Relaxed structures: R-3m RbTbSe2(10-11) on F-43m GaAs(110)

4 cells of RbTbSe2(10-11) on 6 of GaAs(110), with [01-1-1] along [1-10]; the film is strained by +4.0% and −3.4% in the plane and +0.2% along its normal. The learned potential PET-MAD placed the film on the substrate, for up to three pairs of terminations. DFT then relaxed up to 6 Å on each side of the interface, with the rest of the substrate held and the rest of the film rigid, and the same atoms of each slab alone.

The interface (72 As, 72 Ga, 20 Rb, 40 Se and 20 Tb atoms), relaxed in r2SCAN+rVV10:
224
Lattice="-7.9899 0 0 -3.9949 -16.9491 0 0 0 57.6" pbc="T T F"
As -7.998 -15.72 7.188
As -4.003 -15.72 7.188
As -7.998 -10.071 7.188
As -4.003 -10.071 7.188
As -7.998 -4.421 7.188
As -4.003 -4.421 7.188
Ga -9.995 -14.528 7.857
Ga -6 -14.528 7.857
Ga -9.995 -8.879 7.857
Ga -6 -8.879 7.857
Ga -6 -3.229 7.857
Ga -2.005 -3.229 7.857
Ga -7.991 -16.934 9.342
Ga -3.996 -16.934 9.342
Ga -7.991 -11.285 9.342
Ga -3.996 -11.285 9.342
Ga -7.991 -5.635 9.342
Ga -3.996 -5.635 9.342
As -9.99 -12.703 9.442
As -5.995 -12.703 9.442
As -5.995 -7.053 9.442
As -2 -7.053 9.442
As -5.995 -1.403 9.442
As -2 -1.403 9.442
As -7.991 -15.562 11.408
As -3.996 -15.562 11.408
Ga -9.988 -14.138 11.439
Ga -5.992 -14.138 11.439
As -7.991 -9.912 11.408
As -3.996 -9.912 11.408
Ga -9.988 -8.489 11.439
Ga -5.993 -8.489 11.439
As -7.991 -4.263 11.408
As -3.996 -4.263 11.408
Ga -5.992 -2.839 11.439
Ga -1.998 -2.839 11.439
As -9.987 -12.712 13.421
As -5.992 -12.712 13.421
Ga -7.99 -11.299 13.421
Ga -3.995 -11.299 13.421
As -5.992 -7.062 13.421
As -1.998 -7.062 13.421
Ga -7.99 -5.65 13.421
Ga -3.995 -5.65 13.421
As -5.992 -1.412 13.421
As -1.998 -1.412 13.421
Ga -3.995 0 13.421
Ga 0 0 13.421
As -7.99 -15.537 15.418
As -3.995 -15.537 15.418
Ga -9.987 -14.124 15.418
Ga -5.992 -14.124 15.418
As -7.99 -9.887 15.418
As -3.995 -9.887 15.418
Ga -5.992 -8.475 15.418
Ga -1.998 -8.475 15.418
As -7.99 -4.237 15.418
As -3.995 -4.237 15.418
Ga -5.992 -2.825 15.418
Ga -1.998 -2.825 15.418
As -9.987 -12.712 17.416
As -5.992 -12.712 17.416
Ga -7.99 -11.299 17.416
Ga -3.995 -11.299 17.416
As -5.992 -7.062 17.416
As -1.998 -7.062 17.416
Ga -7.99 -5.65 17.416
Ga -3.995 -5.65 17.416
As -5.992 -1.412 17.416
As -1.998 -1.412 17.416
Ga -3.995 0 17.416
Ga 0 0 17.416
As -7.99 -15.537 19.413
As -3.995 -15.537 19.413
Ga -9.987 -14.124 19.413
Ga -5.992 -14.124 19.413
As -7.99 -9.887 19.413
As -3.995 -9.887 19.413
Ga -5.992 -8.475 19.413
Ga -1.998 -8.475 19.413
As -7.99 -4.237 19.413
As -3.995 -4.237 19.413
Ga -5.992 -2.825 19.413
Ga -1.998 -2.825 19.413
As -9.987 -12.712 21.411
As -5.992 -12.712 21.411
Ga -7.99 -11.299 21.411
Ga -3.995 -11.299 21.411
As -5.992 -7.062 21.411
As -1.998 -7.062 21.411
Ga -7.99 -5.65 21.411
Ga -3.995 -5.65 21.411
As -5.992 -1.412 21.411
As -1.998 -1.412 21.411
Ga -3.995 0 21.411
Ga 0 0 21.411
As -7.99 -15.537 23.408
As -3.995 -15.537 23.408
Ga -9.987 -14.124 23.408
Ga -5.992 -14.124 23.408
As -7.99 -9.887 23.408
As -3.995 -9.887 23.408
Ga -5.992 -8.475 23.408
Ga -1.998 -8.475 23.408
As -7.99 -4.237 23.408
As -3.995 -4.237 23.408
Ga -5.992 -2.825 23.408
Ga -1.998 -2.825 23.408
Ga -11.984 -16.947 25.402
As -9.99 -12.739 25.434
As -5.992 -12.745 25.441
Ga -7.989 -11.317 25.394
Ga -4 -11.32 25.392
As -5.993 -7.082 25.431
As -1.995 -7.079 25.41
Ga -7.989 -5.653 25.409
Ga -3.994 -5.667 25.375
As -5.996 -1.428 25.428
As -1.992 -1.425 25.423
Ga -3.994 -0.008 25.39
As -7.989 -15.525 27.399
As -3.985 -15.547 27.438
As -7.997 -9.867 27.39
As -4.003 -9.906 27.409
Ga -2.022 -8.464 27.446
As -7.992 -4.226 27.427
As -3.995 -4.202 27.352
Ga -9.985 -14.096 27.514
Ga -5.984 -14.11 27.518
Ga -5.99 -8.463 27.486
Ga -5.995 -2.795 27.491
Ga -1.993 -2.79 27.483
Ga -3.991 -6.034 28.892
Ga -4 -0.452 28.915
Ga -8.022 -11.672 28.992
Ga -3.958 -11.706 29.041
Ga -7.96 -0.453 29.016
Ga -8.023 -5.987 29.104
As -2.022 -7.252 29.573
As -5.993 -7.204 29.617
As -9.963 -12.919 29.686
As -6.007 -12.852 29.663
As -5.961 -1.638 29.68
As -2.007 -1.621 29.667
Rb -5.875 -15.718 32.013
Rb -3.887 -7.581 32.337
Se -8.862 -5.934 32.827
Se -9.924 -10.166 32.899
Se -10.957 -14.429 32.969
Se -8.047 -1.593 32.989
Tb -10.152 -16.833 34.143
Tb -9.149 -12.579 34.084
Tb -8.108 -8.365 34.104
Tb -7.176 -4.028 34.074
Se -7.845 -15.151 34.878
Se -6.887 -10.904 34.903
Se -5.865 -6.66 34.912
Se -4.914 -2.431 34.896
Rb -2.994 -5.152 35.528
Rb -5 -13.656 35.595
Rb -4.001 -9.553 35.663
Rb -2.037 -1.026 35.65
Se -9.144 -8.052 36.637
Se -11.135 -16.533 36.692
Se -10.119 -12.315 36.657
Se -8.138 -3.835 36.655
Tb -8.924 -14.847 37.559
Tb -7.933 -10.604 37.552
Tb -6.932 -6.363 37.557
Tb -5.941 -2.132 37.558
Se -6.832 -13.109 38.509
Se -5.834 -8.871 38.509
Se -4.835 -4.634 38.509
Se -3.836 -0.397 38.509
Rb -4.951 -15.95 39.353
Rb -3.953 -11.713 39.353
Rb -2.954 -7.475 39.353
Rb -1.955 -3.238 39.353
Se -10.059 -14.551 40.195
Se -9.06 -10.314 40.195
Se -8.062 -6.077 40.195
Se -7.063 -1.839 40.195
Tb -7.936 -12.842 41.16
Tb -6.937 -8.605 41.16
Tb -5.938 -4.368 41.16
Tb -4.939 -0.131 41.16
Se -6.811 -15.374 42.125
Se -5.812 -11.137 42.125
Se -4.813 -6.9 42.125
Se -3.815 -2.663 42.125
Rb -3.931 -13.978 42.969
Rb -2.933 -9.741 42.969
Rb -1.934 -5.504 42.969
Rb -0.935 -1.267 42.969
Se -10.038 -16.817 43.811
Se -9.039 -12.58 43.811
Se -8.04 -8.343 43.811
Se -7.042 -4.105 43.811
Tb -7.955 -15.082 44.774
Tb -6.936 -10.844 44.761
Tb -5.958 -6.607 44.774
Tb -4.938 -2.369 44.761
Se -5.741 -13.396 45.634
Se -3.744 -4.921 45.634
Se -4.748 -9.136 45.65
Se -2.75 -0.661 45.65
Rb -2.847 -11.938 46.674
Rb -0.85 -3.464 46.674
Rb -3.874 -16.272 46.751
Rb -1.876 -7.798 46.751
Se -7.951 -10.549 47.418
Se -5.953 -2.075 47.418
Se -9.012 -14.79 47.46
Se -7.014 -6.315 47.46
Tb -6.726 -13.102 48.177
Tb -5.677 -8.925 48.236
Tb -4.729 -4.627 48.177
Tb -3.68 -0.45 48.236
Se -5.948 -15.505 49.406
Se -4.872 -11.361 49.355
Se -3.95 -7.031 49.406
Se -2.875 -2.886 49.355
Rb -11.112 -14.021 50.351
Rb -9.115 -5.546 50.351

The strained slab of R-3m RbTbSe2(10-11) alone (20 Rb, 40 Se and 20 Tb atoms), relaxed in r2SCAN+rVV10:
80
Lattice="-7.9899 0 0 -3.9949 -16.9491 0 0 0 32" pbc="T T F"
Rb -5.754 -15.918 6.802
Rb -3.764 -7.441 6.811
Se -10.93 -14.437 7.768
Se -10.008 -10.113 7.819
Se -8.936 -5.962 7.771
Se -8.009 -1.638 7.818
Tb -9.187 -12.55 8.942
Tb -7.19 -4.075 8.943
Tb -10.14 -16.845 8.996
Tb -8.144 -8.37 8.995
Se -7.845 -15.158 9.701
Se -6.913 -10.922 9.745
Se -5.849 -6.684 9.7
Se -4.915 -2.449 9.746
Rb -5.004 -13.662 10.414
Rb -3.006 -5.194 10.421
Rb -4.03 -9.522 10.498
Rb -2.032 -1.049 10.499
Se -11.136 -16.543 11.53
Se -10.133 -12.332 11.514
Se -9.139 -8.069 11.53
Se -8.136 -3.857 11.514
Tb -8.918 -14.861 12.399
Tb -7.936 -10.625 12.406
Tb -6.921 -6.387 12.4
Tb -5.939 -2.15 12.406
Se -6.832 -13.128 13.355
Se -5.833 -8.89 13.355
Se -4.835 -4.653 13.355
Se -3.836 -0.416 13.355
Rb -4.951 -15.969 14.2
Rb -3.953 -11.732 14.2
Rb -2.954 -7.494 14.2
Rb -1.955 -3.257 14.2
Se -10.059 -14.57 15.041
Se -9.06 -10.333 15.041
Se -8.062 -6.096 15.041
Se -7.063 -1.858 15.041
Tb -7.935 -12.861 16.006
Tb -6.937 -8.624 16.006
Tb -5.938 -4.387 16.006
Tb -4.939 -0.149 16.006
Se -6.811 -15.393 16.972
Se -5.812 -11.156 16.972
Se -4.813 -6.919 16.972
Se -3.815 -2.682 16.972
Rb -3.931 -13.997 17.816
Rb -2.933 -9.76 17.816
Rb -1.934 -5.523 17.816
Rb -0.935 -1.286 17.816
Se -10.038 -16.836 18.657
Se -9.039 -12.599 18.657
Se -8.04 -8.362 18.657
Se -7.042 -4.124 18.657
Tb -7.955 -15.101 19.621
Tb -6.936 -10.863 19.608
Tb -5.957 -6.626 19.621
Tb -4.938 -2.388 19.608
Se -5.741 -13.415 20.481
Se -4.747 -9.155 20.497
Se -3.743 -4.94 20.481
Se -2.75 -0.68 20.497
Rb -2.847 -11.957 21.521
Rb -0.85 -3.483 21.521
Rb -3.873 -16.291 21.597
Rb -1.876 -7.817 21.597
Se -9.012 -14.809 22.306
Se -7.951 -10.568 22.264
Se -7.014 -6.334 22.306
Se -5.953 -2.094 22.264
Tb -6.726 -13.12 23.023
Tb -4.729 -4.646 23.023
Tb -5.677 -8.944 23.083
Tb -3.68 -0.469 23.083
Se -4.872 -11.38 24.202
Se -2.875 -2.905 24.202
Se -5.948 -15.524 24.253
Se -3.95 -7.05 24.253
Rb -11.112 -14.04 25.197
Rb -9.115 -5.565 25.197
